Relaxed crystal structures

PrAgOSe (P4/nmm), relaxed in HSE06:
{"group": "P4/nmm", "origin": 2, "cell": {"a": 4.101, "c": 9.424}, "sites": [["Ag", "2a", 0.75, 0.25, 0], ["Pr", "2c", 0.25, 0.25, 0.3746], ["O", "2b", 0.75, 0.25, 0.5], ["Se", "2c", 0.25, 0.25, 0.802]]}

AcAgOSe (P4/nmm), relaxed in HSE06:
{"group": "P4/nmm", "origin": 2, "cell": {"a": 4.243, "c": 9.495}, "sites": [["Ag", "2a", 0.75, 0.25, 0], ["Ac", "2c", 0.25, 0.25, 0.3669], ["O", "2b", 0.75, 0.25, 0.5], ["Se", "2c", 0.25, 0.25, 0.8126]]}
